Relaxed structures from a DFT study of interstitial H near the interface of amorphous SiO2 on amorphous InGaZnO4 (model 2)

They can include metastable forms and reference structures, such as a clean host or a free molecule. Learned potentials proposed many of the starting structures, and made any amorphous part.

A periodic cell (Ga20HIn20O150Si35Zn20, charge +1), relaxed in r2SCAN:
246
Lattice="11 0 0 0 11 0 0 0 26.7144" pbc="T T T"
O 4.77 3.17 0.01
In 8.41 5.767 0.058
In 0.018 9.041 0.056
Zn 9.043 1.171 0.238
O 7.008 1.45 0.208
O 3.56 9.06 0.164
Zn 10.761 3.518 0.605
O 7.256 3.957 0.552
O 6.719 6.891 0.725
O 6.846 9.475 0.894
Zn 5.913 0.14 0.977
O 9.773 10.56 0.985
Ga 2.564 10.53 1.101
Zn 2.689 7.584 1.253
O 9.767 7.834 1.303
Zn 2.374 2.56 1.733
O 3.976 6.249 1.699
O 4.245 0.065 1.793
O 9.576 2.432 1.799
O 1.464 9.189 1.816
O 1.045 4.098 2.011
O 9.097 5.35 2.083
O 1.642 0.857 2.16
Zn 10.738 6.56 2.323
In 8.528 9.248 2.259
Zn 10.594 0.74 2.434
In 7.923 3.462 2.585
In 5.743 6.674 2.581
O 3.502 3.321 3.035
O 1.498 6.848 2.959
In 2.847 5.26 3.185
O 6.627 2.042 3.375
O 7.482 7.666 3.44
Ga 4.574 10.276 3.46
O 8.959 10.85 3.525
O 6.775 5.096 3.645
Ga 1.639 8.61 3.635
O 3.548 8.767 3.707
O 6.379 10.218 3.744
In 0.075 3.622 3.779
Ga 8.516 6.021 3.817
Zn 4.844 2.408 4.026
Zn 1.942 0.855 4.249
O 0.183 1.659 4.258
Ga 7.393 0.689 4.398
O 9.173 4.11 4.407
O 4.446 6.269 4.432
O 10.074 6.779 4.435
O 3.879 0.64 4.49
O 0.932 10.035 4.617
Zn 10.102 0.125 5.137
O 1.548 4.67 5.086
Zn 6.891 8.706 5.088
Ga 5.757 5.173 5.319
Ga 3.729 7.732 5.453
O 8.642 1.383 5.636
O 4.612 3.658 5.622
O 1.809 7.803 5.555
O 5.036 9.041 5.95
Ga 2.791 3.638 6.099
In 0.271 6.353 6.099
O 6.655 6.784 6.127
O 8.323 9.604 6.05
O 6.177 1.002 6.239
O 2.377 1.828 6.257
In 9.038 3.292 6.399
O 7.065 4.283 6.416
In 4.319 0.09 6.503
Ga 1.105 9.509 6.452
O 10.991 10.997 6.93
O 3.982 6.722 7.069
Zn 6.133 2.742 7.23
O 9.562 5.367 7.166
Zn 7.86 0.452 7.252
Ga 7.741 5.857 7.319
O 2.701 9.916 7.263
Ga 0.894 1.528 7.367
O 10.889 3.065 7.408
O 10.882 8.342 7.431
Zn 5.57 7.807 7.482
Ga 9.077 8.882 7.512
O 2.838 4.122 7.87
O 8.03 2.335 8.118
O 1.087 6.132 8.205
Ga 2.981 5.934 8.357
O 8.204 7.492 8.365
O 4.422 0.664 8.589
Zn 10.965 4.562 8.649
O 8.415 10.202 8.715
Zn 3.365 2.515 8.834
O 1.685 1.469 9.038
O 5.464 3.089 9.021
O 5.416 8.831 9.029
O 7.157 5.347 9.07
Ga 0.649 7.84 9.212
In 3.51 9.774 9.175
O 2.568 7.798 9.6
Ga 8.597 2.754 9.788
Ga 8.697 6.234 9.818
Ga 5.645 4.687 9.906
O 4.084 5.703 9.891
Zn 9.915 10.639 9.909
O 0.549 9.61 9.982
O 9.966 1.567 10.071
In 7.128 9.065 10.127
O 9.46 4.439 10.185
O 10.315 7.115 10.254
In 5.29 1.364 10.41
Ga 0.693 2.061 10.429
O 3.719 2.697 10.826
O 1.051 3.872 10.796
O 7.421 2.17 11.146
Ga 3.541 7.147 11.137
O 7.829 7.235 11.146
O 3.447 10.674 11.067
O 6.127 10.641 11.302
O 8.807 9.803 11.427
Ga 2.765 4.012 11.584
O 6.038 4.785 11.758
O 5.16 7.908 11.776
In 1.509 10.154 11.758
Zn 10.628 4.673 11.933
O 0.812 1.123 11.974
In 9.613 7.967 12.241
O 2.906 5.768 12.271
In 7.739 0.401 12.4
O 2.65 8.393 12.388
In 6.497 6.605 12.649
In 4.447 9.71 12.638
Zn 6.825 3.347 12.675
O 10.72 6.296 12.879
Zn 1.387 7.114 13.231
O 2.672 3.437 13.341
O 0.205 9.082 13.295
O 6.248 1.757 13.49
O 10.402 3.245 13.599
In 1.222 1.948 13.804
O 8.096 7.387 13.808
O 2.044 10.848 13.889
O 8.11 4.372 14.062
O 8.357 10.829 14.197
In 3.394 5.087 14.298
O 5.332 10.468 14.264
O 5.284 6.178 14.418
Si 0.893 9.927 14.542
Si 5.531 0.985 14.747
H 7.574 4.842 14.719
Si 9.46 3.644 14.845
O 4.1 1.667 15.122
O 2.106 6.517 15.077
O 10.793 10.924 15.188
Si 8.129 7.709 15.403
Si 9.252 10.441 15.439
O 4.001 8.225 15.567
O 8.751 2.447 15.657
O 1.629 2.586 15.674
Si 5.264 7.233 15.709
O 9.237 8.833 15.686
O 1.434 8.951 15.693
O 6.598 8.109 15.787
O 10.134 4.631 15.944
Si 2.49 7.797 16.022
O 6.43 1.195 16.08
Si 3.141 2.468 16.131
O 3.873 4.025 16.202
O 8.436 6.443 16.351
Si 7.899 1.485 16.671
O 8.734 0.118 16.806
O 5.021 6.265 16.979
Si 9.481 5.503 17.163
Si 4.77 4.736 17.423
O 3.145 1.899 17.621
O 6.18 4 17.562
O 2.496 7.544 17.596
O 7.798 2.11 18.15
O 10.509 6.327 18.093
O 8.646 4.584 18.176
O 0.729 0.782 18.409
Si 7.421 3.619 18.556
Si 2.019 1.753 18.771
O 3.94 4.646 18.776
O 1.429 3.188 19.222
Si 2.574 7.911 19.17
O 9.882 9.763 19.284
O 2.999 9.438 19.46
Si 10.857 0.047 19.583
Si 10.84 6.573 19.687
O 1.143 7.514 19.784
O 2.906 1.07 19.941
O 3.681 7.001 19.881
O 7.084 3.761 20.106
Si 3.844 5.44 20.199
O 9.93 1.133 20.373
O 0.084 5.127 20.397
O 9.691 7.428 20.454
Si 2.576 10.599 20.523
Si 1.238 3.998 20.616
Si 9.298 8.993 20.635
O 0.979 10.513 20.636
O 2.606 4.787 20.988
O 5.202 5.344 21.012
O 7.708 9.061 20.993
Si 6.435 4.416 21.438
Si 9.411 0.594 21.826
O 0.977 2.887 21.764
O 7.79 0.544 21.941
O 9.842 9.982 21.861
O 3.219 10.497 21.968
O 7.463 5.358 22.208
O 5.842 3.204 22.31
O 5.664 9.884 22.349
Si 7.254 10.017 22.257
O 10.068 1.531 22.96
Si 4.399 10.597 23.043
Si 0.495 2.279 23.18
O 8.815 7.383 23.341
O 9.706 4.994 23.39
O 4.856 1.08 23.47
Si 8.317 5.837 23.492
Si 5.295 2.606 23.681
O 7.863 9.714 23.738
O 1.414 1.222 24.026
O 3.953 3.367 24.236
O 0.541 3.488 24.24
O 0.997 6.015 24.305
Si 8.894 8.63 24.376
O 3.853 9.871 24.365
Si 10.838 4.901 24.509
O 6.46 2.799 24.801
O 10.334 9.129 24.83
O 7.594 5.576 24.885
O 3.277 7.31 24.863
Si 2.09 6.368 25.441
O 5.621 8.359 25.447
Si 4.029 8.65 25.391
Si 1.223 1.267 25.654
Si 3.473 3.52 25.767
O 8.194 8.122 25.785
O 2.756 4.947 25.987
O 10.266 4.916 26.049
O 10.803 1.838 26.19
O 2.394 2.349 26.284
O 1.546 10.805 26.263
Si 6.377 2.899 26.418
Si 6.773 8.242 26.541
O 1.324 7.157 26.626

A periodic cell (Ga20HIn20O150Si35Zn20, charge +1), relaxed in r2SCAN:
246
Lattice="11 0 0 0 11 0 0 0 26.7144" pbc="T T T"
In 8.404 5.79 0.094
In 10.98 9.026 0.056
Zn 9.016 1.159 0.23
O 6.983 1.458 0.174
O 3.527 9.041 0.16
Zn 10.728 3.51 0.599
O 7.242 3.958 0.55
O 6.708 6.906 0.745
O 6.779 9.48 0.906
Zn 5.877 0.165 0.952
O 9.725 10.54 0.986
Ga 2.534 10.503 1.084
Zn 2.653 7.554 1.234
O 9.719 7.804 1.29
Zn 2.353 2.539 1.698
O 3.947 6.23 1.683
O 4.208 0.064 1.777
O 9.556 2.412 1.815
O 1.429 9.17 1.81
O 1.023 4.07 1.998
O 1.593 0.84 2.13
O 9.079 5.324 2.099
Zn 10.698 6.553 2.341
In 8.477 9.23 2.256
Zn 10.544 0.71 2.437
In 7.885 3.436 2.581
In 5.707 6.66 2.58
O 1.473 6.822 2.938
O 3.493 3.298 2.987
In 2.819 5.228 3.162
O 6.595 2.009 3.376
O 7.452 7.645 3.448
Ga 4.547 10.264 3.434
O 8.934 10.818 3.54
O 6.743 5.072 3.631
Ga 1.613 8.576 3.627
In 0.031 3.585 3.748
O 3.518 8.759 3.706
Ga 8.479 5.989 3.825
O 6.343 10.197 3.751
Zn 4.808 2.393 4.014
Zn 1.905 0.777 4.161
O 0.198 1.639 4.297
Ga 7.355 0.663 4.419
O 9.139 4.062 4.403
O 4.416 6.25 4.413
O 10.042 6.755 4.424
O 3.815 0.623 4.47
O 0.888 10 4.605
O 1.509 4.633 5.056
Zn 6.87 8.679 5.092
Zn 10.09 0.107 5.151
Ga 5.726 5.142 5.307
Ga 3.704 7.707 5.447
O 1.776 7.771 5.533
O 4.561 3.651 5.59
O 8.62 1.327 5.655
O 5.025 9 5.952
Ga 2.752 3.659 6.098
In 0.238 6.326 6.084
O 6.637 6.721 6.119
O 8.273 9.57 6.1
O 6.15 0.959 6.219
In 9.022 3.227 6.399
O 7.038 4.214 6.382
Ga 1.067 9.469 6.446
In 4.289 0.031 6.456
O 2.475 1.832 6.458
O 10.998 10.978 6.94
O 9.548 5.288 7.109
O 3.956 6.708 7.051
Zn 6.123 2.693 7.222
O 2.673 9.857 7.238
Zn 7.829 0.383 7.278
Ga 7.729 5.775 7.301
Ga 0.899 1.48 7.435
O 10.864 2.986 7.429
O 10.838 8.324 7.428
Zn 5.575 7.749 7.479
Ga 9.018 8.821 7.561
O 2.758 4.16 7.865
O 7.995 2.279 8.135
O 1.029 6.115 8.167
O 8.189 7.374 8.345
Ga 2.937 5.968 8.362
O 4.38 0.56 8.526
Zn 3.343 2.423 8.559
Zn 10.936 4.532 8.59
O 8.357 10.121 8.773
O 5.247 3.054 8.928
O 7.188 5.186 9.04
O 5.418 8.745 9.046
O 1.694 1.491 9.139
In 3.506 9.644 9.137
Ga 0.621 7.812 9.202
O 2.538 7.722 9.557
Ga 8.532 2.719 9.823
O 4.121 5.73 9.829
Ga 8.683 6.162 9.817
Ga 5.612 4.635 9.854
O 0.489 9.58 10.008
Zn 9.825 10.595 9.99
O 9.91 1.535 10.204
O 9.505 4.381 10.161
O 10.308 7.065 10.241
In 5.208 1.212 10.31
In 7.046 8.993 10.276
Ga 0.645 2.02 10.528
O 1.14 3.789 10.893
O 7.217 2.105 11.027
O 3.483 10.612 11.003
Ga 3.658 7.068 11.147
O 7.865 7.166 11.149
O 4.222 2.787 11.319
O 6.083 10.603 11.361
O 8.744 9.784 11.507
Ga 2.815 3.878 11.716
O 6.1 4.846 11.66
In 1.555 10.121 11.714
Zn 10.654 4.696 11.891
O 5.249 7.887 11.855
O 0.905 1.107 12.091
In 9.662 7.977 12.214
O 3.033 5.668 12.288
O 2.68 8.28 12.269
In 7.652 0.468 12.425
Zn 5.95 3.145 12.369
In 6.635 6.527 12.733
In 4.391 9.682 12.736
O 10.756 6.304 12.863
Zn 1.436 7.084 13.208
O 0.321 9.056 13.306
O 2.566 3.428 13.49
O 6.288 1.861 13.642
O 10.335 3.438 13.624
O 8.153 7.608 13.772
O 2.434 10.54 13.763
In 0.979 2.059 13.911
O 8.903 0.569 13.957
O 8.068 4.802 14.036
O 5.577 10.466 14.211
In 3.417 5.096 14.338
O 5.323 6.166 14.426
H 7.284 4.465 14.49
Si 1.157 9.874 14.477
Si 5.63 0.952 14.833
Si 9.333 3.966 14.785
O 0.165 0.065 15.006
O 2.145 6.54 15.106
Si 9.533 10.857 15.22
O 4.176 1.53 15.27
Si 8.219 7.997 15.346
O 9.133 9.314 15.423
O 8.443 2.878 15.58
O 4.073 8.201 15.612
Si 5.347 7.205 15.722
O 1.65 2.444 15.763
O 6.657 8.11 15.801
O 1.507 8.967 15.755
O 10.11 4.807 15.94
O 6.602 1.07 16.135
Si 2.556 7.794 16.076
Si 3.176 2.405 16.173
O 3.903 3.978 16.18
O 8.847 6.962 16.386
O 9.171 0.591 16.607
Si 8.012 1.708 16.613
O 5.136 6.2 16.971
Si 9.501 5.715 17.153
Si 4.704 4.72 17.454
O 3.188 1.963 17.71
O 2.573 7.548 17.653
O 5.993 3.872 17.839
O 8.372 4.915 17.983
O 7.961 2.288 18.113
O 10.588 6.245 18.214
O 0.757 0.806 18.43
Si 7.441 3.74 18.575
O 3.69 4.809 18.675
Si 2.026 1.792 18.82
Si 2.61 7.942 19.227
O 1.409 3.214 19.278
O 9.873 9.79 19.282
O 3.025 9.477 19.488
Si 10.862 0.068 19.583
Si 10.888 6.586 19.779
O 1.172 7.556 19.83
O 2.893 1.105 20.006
O 3.692 7.048 20.005
O 7.361 3.811 20.175
Si 3.828 5.458 20.166
O 9.936 1.156 20.371
O 0.145 5.171 20.544
O 9.719 7.456 20.498
Si 9.302 9.017 20.639
O 0.97 10.512 20.64
Si 2.567 10.622 20.554
Si 1.278 4.013 20.683
O 5.287 5.247 20.744
O 2.676 4.76 21.046
O 7.707 9.072 20.983
Si 6.495 4.429 21.401
Si 9.393 0.62 21.813
O 1.005 2.884 21.807
O 7.771 0.564 21.911
O 9.828 10.011 21.865
O 3.188 10.501 22.01
Si 7.239 10.036 22.235
O 5.845 3.239 22.271
O 7.354 5.453 22.27
O 5.648 9.896 22.326
O 10.035 1.553 22.959
Si 4.4 10.616 23.045
Si 0.467 2.282 23.197
O 4.874 1.104 23.44
O 9.625 4.992 23.414
O 8.8 7.41 23.373
Si 8.263 5.88 23.532
Si 5.298 2.636 23.643
O 7.836 9.747 23.725
O 1.382 1.22 24.034
O 3.942 3.375 24.203
O 0.485 3.489 24.257
O 0.939 6.017 24.285
Si 8.863 8.674 24.385
O 3.884 9.91 24.393
Si 10.781 4.903 24.51
O 6.456 2.841 24.772
O 3.216 7.341 24.82
O 10.305 9.174 24.835
O 7.557 5.636 24.936
Si 2.049 6.376 25.404
Si 4 8.651 25.381
O 5.581 8.313 25.451
Si 1.2 1.261 25.657
Si 3.454 3.529 25.733
O 8.161 8.191 25.799
O 2.735 4.959 25.939
O 10.236 4.92 26.061
O 10.781 1.825 26.205
O 2.377 2.355 26.267
O 1.525 10.797 26.254
Si 6.363 2.919 26.391
Si 6.734 8.249 26.547
O 1.289 7.153 26.603
O 4.754 3.185 26.691

A periodic cell (Ga20HIn20O150Si35Zn20, charge +1), relaxed in r2SCAN:
246
Lattice="11 0 0 0 11 0 0 0 26.7144" pbc="T T T"
In 8.402 5.791 0.079
In 10.997 9.044 0.062
Zn 9.025 1.175 0.236
O 6.989 1.464 0.181
O 3.539 9.061 0.165
O 7.247 3.967 0.545
Zn 10.738 3.526 0.606
O 6.709 6.911 0.738
O 6.807 9.491 0.898
Zn 5.892 0.169 0.973
O 9.746 10.56 0.989
Ga 2.546 10.53 1.104
Zn 2.667 7.579 1.245
O 9.736 7.827 1.298
Zn 2.358 2.558 1.726
O 3.952 6.246 1.694
O 4.225 0.071 1.793
O 9.556 2.432 1.802
O 1.441 9.189 1.814
O 1.027 4.094 2.012
O 9.08 5.346 2.094
O 1.62 0.858 2.161
Zn 10.708 6.569 2.341
In 8.494 9.246 2.256
Zn 10.569 0.736 2.437
In 7.897 3.458 2.58
In 5.716 6.675 2.58
O 3.494 3.322 3.019
O 1.476 6.847 2.955
In 2.821 5.254 3.178
O 6.603 2.03 3.365
O 7.458 7.662 3.446
Ga 4.553 10.274 3.456
O 8.935 10.838 3.531
O 6.748 5.089 3.636
Ga 1.619 8.607 3.632
O 3.527 8.763 3.699
O 6.355 10.211 3.747
In 0.045 3.614 3.771
Ga 8.487 6.013 3.823
Zn 4.82 2.401 4.019
Zn 1.914 0.846 4.246
O 0.159 1.653 4.262
Ga 7.365 0.683 4.402
O 9.146 4.099 4.407
O 4.422 6.262 4.424
O 10.048 6.775 4.434
O 3.849 0.638 4.485
O 0.913 10.029 4.616
Zn 10.079 0.117 5.139
O 1.522 4.656 5.083
Zn 6.867 8.704 5.091
Ga 5.732 5.164 5.312
Ga 3.704 7.725 5.446
O 8.616 1.369 5.639
O 4.583 3.65 5.62
O 1.785 7.795 5.552
O 5.008 9.032 5.948
Ga 2.76 3.627 6.107
In 0.247 6.343 6.094
O 6.637 6.768 6.117
O 8.281 9.605 6.079
O 6.15 0.992 6.223
O 2.356 1.813 6.284
In 9.017 3.269 6.4
O 7.05 4.271 6.396
In 4.285 0.088 6.497
Ga 1.083 9.495 6.454
O 10.961 10.976 6.926
O 9.55 5.338 7.147
O 3.952 6.704 7.054
Zn 6.103 2.737 7.193
Zn 7.825 0.431 7.257
Ga 7.734 5.842 7.303
O 2.674 9.909 7.271
Ga 0.865 1.496 7.389
O 10.856 3.028 7.427
O 10.852 8.325 7.424
Zn 5.55 7.778 7.464
Ga 9.048 8.878 7.536
O 2.79 4.114 7.878
O 8.002 2.307 8.128
O 1.055 6.117 8.203
Ga 2.951 5.931 8.351
O 8.202 7.456 8.353
O 4.406 0.665 8.578
Zn 10.942 4.54 8.64
O 8.357 10.176 8.748
Zn 3.308 2.491 8.825
O 5.41 3.132 8.957
O 5.395 8.789 9.011
O 1.643 1.424 9.066
O 7.154 5.314 9.051
Ga 0.605 7.818 9.199
In 3.527 9.761 9.17
O 2.513 7.808 9.601
Ga 8.582 2.74 9.793
Ga 8.667 6.209 9.814
Ga 5.62 4.702 9.881
O 4.085 5.753 9.864
O 0.398 9.563 9.994
Zn 9.791 10.631 10
O 9.932 1.546 10.142
O 9.454 4.418 10.182
In 7.051 9.06 10.169
In 5.345 1.442 10.335
O 10.294 7.063 10.262
Ga 0.672 2.001 10.483
O 3.713 2.671 10.795
O 1.044 3.807 10.836
O 7.365 2.207 11.132
Ga 3.505 7.138 11.134
O 7.793 7.211 11.143
O 3.371 10.593 11.062
O 6.048 10.691 11.231
O 8.684 9.761 11.515
Ga 2.758 3.936 11.614
O 6.002 4.799 11.727
In 1.453 10.069 11.695
O 5.106 7.996 11.782
Zn 10.629 4.639 11.933
O 0.835 1.055 12.031
In 9.616 7.944 12.202
O 2.909 5.7 12.265
In 7.553 0.396 12.446
O 2.59 8.296 12.393
In 6.4 6.633 12.6
Zn 6.942 3.451 12.675
In 4.283 9.751 12.744
O 10.69 6.269 12.893
Zn 1.387 7.005 13.251
O 0.21 9.076 13.269
O 2.726 3.339 13.365
O 6.212 1.939 13.534
O 10.548 3.308 13.668
In 1.206 1.899 13.849
H 8.395 5.527 13.833
O 8.12 7.185 13.813
O 2.269 10.648 13.83
O 8.294 4.538 13.865
O 8.761 0.489 14.003
O 5.599 10.546 14.098
In 3.426 5.015 14.287
O 5.235 6.196 14.352
Si 1.026 9.845 14.483
Si 5.611 1.039 14.749
Si 9.513 3.809 14.802
O 2.153 6.439 15.115
O 0.027 10.976 15.094
O 4.129 1.499 15.217
O 9.076 9.132 15.237
Si 9.407 10.718 15.22
Si 8.146 7.832 15.323
O 8.675 2.723 15.632
O 4.008 8.215 15.573
O 1.684 2.502 15.707
Si 5.276 7.21 15.657
O 6.589 8.121 15.68
O 1.415 8.85 15.68
O 10.13 4.837 15.899
Si 2.511 7.736 16.045
O 6.542 1.196 16.067
Si 3.195 2.402 16.164
O 3.959 3.945 16.16
O 8.681 6.86 16.468
O 8.953 0.322 16.645
Si 8.001 1.622 16.615
O 5.121 6.206 16.91
Si 9.511 5.664 17.166
Si 4.752 4.716 17.419
O 2.549 7.542 17.627
O 3.187 1.931 17.688
O 6.072 3.918 17.8
O 7.929 2.195 18.116
O 8.517 4.768 18.05
O 10.599 6.283 18.178
O 0.757 0.795 18.418
Si 7.475 3.667 18.587
O 3.744 4.779 18.647
Si 2.033 1.774 18.809
Si 2.619 7.931 19.202
O 1.426 3.201 19.26
O 9.881 9.779 19.282
O 3.039 9.466 19.465
Si 10.872 0.054 19.58
Si 10.9 6.588 19.757
O 1.19 7.549 19.825
O 3.717 7.033 19.949
O 2.903 1.09 19.991
Si 3.858 5.446 20.132
O 7.346 3.739 20.181
O 9.955 1.149 20.369
O 0.157 5.162 20.501
O 9.732 7.449 20.489
Si 2.584 10.605 20.54
Si 9.314 9.009 20.643
O 0.987 10.495 20.625
Si 1.294 4.009 20.662
O 5.312 5.247 20.728
O 2.694 4.761 21.006
O 7.721 9.069 20.994
Si 6.503 4.411 21.397
Si 9.416 0.616 21.816
O 1.025 2.893 21.799
O 7.794 0.562 21.917
O 9.85 10.007 21.864
O 3.209 10.48 21.992
O 7.389 5.432 22.242
Si 7.258 10.037 22.247
O 5.829 3.249 22.282
O 5.667 9.902 22.338
O 10.063 1.556 22.953
Si 4.407 10.616 23.043
Si 0.492 2.292 23.195
O 4.86 1.111 23.43
O 9.653 5.001 23.404
O 8.805 7.409 23.361
Si 8.28 5.873 23.515
Si 5.288 2.639 23.653
O 7.859 9.748 23.733
O 1.403 1.233 24.04
O 3.938 3.38 24.217
O 0.509 3.503 24.25
O 0.957 6.031 24.294
Si 8.88 8.663 24.386
O 3.882 9.915 24.388
Si 10.8 4.914 24.51
O 6.45 2.832 24.777
O 3.233 7.349 24.834
O 10.322 9.158 24.837
O 7.566 5.622 24.914
Si 2.062 6.389 25.419
Si 4.01 8.666 25.39
O 5.595 8.339 25.45
Si 1.212 1.278 25.665
Si 3.459 3.54 25.75
O 8.173 8.17 25.794
O 2.744 4.971 25.955
O 10.245 4.929 26.056
O 10.79 1.844 26.2
O 2.382 2.37 26.282
O 1.536 10.816 26.268
Si 6.367 2.921 26.397
Si 6.748 8.257 26.545
O 1.302 7.166 26.616
O 4.76 3.194 26.702

A periodic cell (Ga20HIn20O150Si35Zn20, net moment 1 μB), relaxed in r2SCAN:
246
Lattice="11 0 0 0 11 0 0 0 26.7144" pbc="T T T"
In 8.407 5.809 0.122
In 10.97 9.019 0.068
Zn 9.014 1.149 0.239
O 6.979 1.46 0.151
O 3.514 9.037 0.162
O 7.239 3.961 0.544
Zn 10.714 3.507 0.616
O 6.691 6.915 0.742
O 6.774 9.492 0.908
Zn 5.887 0.189 0.984
O 9.72 10.528 0.997
Ga 2.524 10.504 1.095
Zn 2.645 7.549 1.243
O 9.695 7.78 1.279
Zn 2.339 2.523 1.723
O 3.937 6.218 1.671
O 4.207 0.057 1.772
O 9.533 2.396 1.801
O 1.412 9.165 1.805
O 1.012 4.049 2.014
O 1.593 0.827 2.149
O 9.071 5.305 2.112
In 8.462 9.218 2.269
Zn 10.674 6.553 2.37
Zn 10.538 0.705 2.456
In 7.875 3.418 2.586
In 5.695 6.641 2.581
O 1.464 6.817 2.923
O 3.523 3.302 2.953
In 2.808 5.215 3.158
O 6.59 1.974 3.359
O 7.448 7.621 3.445
Ga 4.544 10.24 3.424
O 8.919 10.806 3.549
O 6.728 5.046 3.627
Ga 1.602 8.57 3.626
O 3.511 8.737 3.679
O 6.34 10.173 3.742
In 0.022 3.586 3.781
Ga 8.465 5.962 3.844
Zn 4.802 2.371 4.001
Zn 1.893 0.791 4.225
O 0.159 1.621 4.273
Ga 7.34 0.645 4.442
O 9.117 4.047 4.419
O 4.412 6.224 4.4
O 10.034 6.734 4.426
O 3.822 0.603 4.458
O 0.881 9.993 4.606
O 1.518 4.62 5.055
Zn 6.868 8.658 5.091
Zn 10.074 0.084 5.161
Ga 5.714 5.111 5.309
Ga 3.69 7.677 5.429
O 1.771 7.754 5.513
O 4.556 3.613 5.589
O 8.616 1.316 5.676
O 5.014 8.964 5.931
Ga 2.746 3.62 6.102
In 0.239 6.303 6.091
O 6.642 6.698 6.104
O 8.277 9.545 6.093
O 6.159 0.923 6.207
O 2.396 1.794 6.358
In 9.007 3.213 6.434
O 7.027 4.191 6.389
Ga 1.059 9.447 6.444
In 4.289 10.998 6.439
O 10.982 10.948 6.948
O 3.946 6.643 7.013
O 9.544 5.279 7.129
Zn 6.112 2.66 7.215
O 2.671 9.826 7.22
Zn 7.837 0.366 7.3
Ga 7.732 5.771 7.296
Ga 0.887 1.457 7.431
O 10.849 2.964 7.447
O 10.845 8.286 7.42
Zn 5.547 7.703 7.454
Ga 9.032 8.801 7.553
O 2.768 4.109 7.873
O 7.974 2.242 8.19
O 1.04 6.072 8.158
Ga 2.943 5.936 8.359
O 8.177 7.38 8.374
O 4.356 0.552 8.487
Zn 3.347 2.416 8.642
Zn 10.953 4.495 8.624
O 8.382 10.095 8.773
O 5.271 3.029 8.934
O 7.218 5.164 9.016
O 5.395 8.673 9.029
O 1.684 1.465 9.129
In 3.502 9.614 9.122
Ga 0.643 7.775 9.199
O 2.553 7.686 9.543
Ga 5.639 4.631 9.817
O 4.15 5.721 9.803
Ga 8.712 6.098 9.818
Ga 8.515 2.66 9.89
O 0.522 9.545 10.002
Zn 9.851 10.54 9.996
O 9.903 1.48 10.242
O 9.501 4.32 10.198
O 10.335 7.004 10.223
In 7.089 8.853 10.199
In 5.246 1.149 10.264
Ga 0.642 1.985 10.535
O 1.143 3.761 10.875
O 3.513 10.624 10.978
O 7.201 2.025 11.146
Ga 3.729 7.055 11.144
O 7.91 7.082 11.17
O 6.137 10.482 11.207
O 4.166 2.695 11.274
O 8.792 9.687 11.514
O 6.107 4.808 11.604
Ga 2.817 3.854 11.705
In 1.595 10.103 11.707
Zn 10.666 4.656 11.906
O 5.323 7.861 11.894
O 0.929 1.086 12.103
In 9.713 7.902 12.217
O 2.753 8.285 12.248
Zn 5.844 3.085 12.31
O 3.07 5.646 12.271
In 7.654 0.281 12.401
In 4.485 9.735 12.675
In 6.689 6.411 12.755
O 10.845 6.275 12.852
Zn 1.525 7.061 13.178
O 0.368 9.036 13.286
O 2.592 3.405 13.486
O 10.383 3.472 13.643
O 5.766 0.13 13.77
O 8.233 7.456 13.808
O 2.476 10.524 13.776
In 0.994 2.066 13.916
O 8.826 0.647 13.976
O 8.001 4.66 14.013
O 6.038 2.78 14.127
H 7.283 3.992 14.176
In 3.491 5.055 14.319
O 5.303 6.211 14.403
Si 1.174 9.868 14.46
Si 5.647 1.379 14.839
Si 9.346 4.014 14.775
O 0.148 0.062 14.952
O 2.219 6.535 15.096
Si 9.513 10.873 15.183
Si 8.213 7.999 15.331
O 9.127 9.318 15.304
O 4.125 1.462 15.401
O 4.082 8.264 15.624
O 8.663 2.874 15.678
Si 5.343 7.243 15.684
O 6.628 8.199 15.679
O 1.626 2.471 15.788
O 1.493 8.962 15.753
O 10.056 5.003 15.859
O 6.644 1.188 16.114
Si 2.569 7.806 16.06
Si 3.144 2.428 16.226
O 3.896 3.987 16.21
O 8.738 7.079 16.531
O 9.153 0.522 16.619
Si 8.077 1.725 16.639
O 5.171 6.232 16.945
Si 9.466 5.789 17.157
Si 4.73 4.754 17.442
O 2.586 7.566 17.645
O 3.153 2.019 17.771
O 6.012 3.899 17.846
O 8.405 4.909 17.994
O 7.985 2.289 18.148
O 10.581 6.282 18.213
O 0.729 0.843 18.452
Si 7.457 3.748 18.581
O 3.72 4.86 18.672
Si 1.988 1.832 18.861
Si 2.61 7.975 19.212
O 1.37 3.256 19.305
O 9.841 9.823 19.29
O 3.016 9.515 19.474
Si 10.84 0.089 19.596
Si 10.885 6.628 19.774
O 1.167 7.6 19.814
O 3.684 7.089 20.013
O 2.844 1.139 20.054
O 7.356 3.834 20.182
Si 3.835 5.498 20.164
O 9.927 1.181 20.395
O 9.714 7.489 20.501
O 0.144 5.227 20.562
Si 9.284 9.044 20.647
O 0.948 10.507 20.639
Si 2.545 10.636 20.561
Si 1.268 4.061 20.706
O 5.289 5.292 20.761
O 2.68 4.794 21.04
O 7.691 9.095 20.994
Si 6.487 4.448 21.407
Si 9.381 0.642 21.834
O 0.992 2.936 21.832
O 7.758 0.585 21.93
O 9.814 10.033 21.876
O 3.173 10.489 22.011
O 5.82 3.255 22.261
O 7.351 5.454 22.289
O 5.637 9.911 22.337
Si 7.227 10.056 22.251
O 10.028 1.577 22.974
Si 4.382 10.626 23.05
Si 0.462 2.305 23.215
O 4.849 1.12 23.426
O 9.626 5.005 23.428
O 8.787 7.422 23.376
Si 8.261 5.888 23.549
Si 5.281 2.651 23.638
O 7.831 9.762 23.734
O 1.379 1.234 24.034
O 3.928 3.388 24.202
O 0.48 3.501 24.284
O 0.938 6.026 24.284
Si 8.855 8.683 24.394
O 3.871 9.923 24.399
Si 10.778 4.917 24.53
O 6.447 2.851 24.758
O 3.215 7.349 24.81
O 10.3 9.176 24.84
O 7.564 5.648 24.955
Si 2.049 6.386 25.402
O 5.574 8.33 25.449
Si 3.991 8.66 25.387
Si 1.2 1.267 25.663
Si 3.448 3.535 25.738
O 8.147 8.205 25.801
O 2.732 4.968 25.936
O 10.236 4.933 26.078
O 10.777 1.824 26.204
O 2.374 2.361 26.265
O 1.528 10.803 26.253
Si 6.364 2.927 26.381
O 1.288 7.163 26.595
Si 6.722 8.262 26.552
O 4.755 3.191 26.679
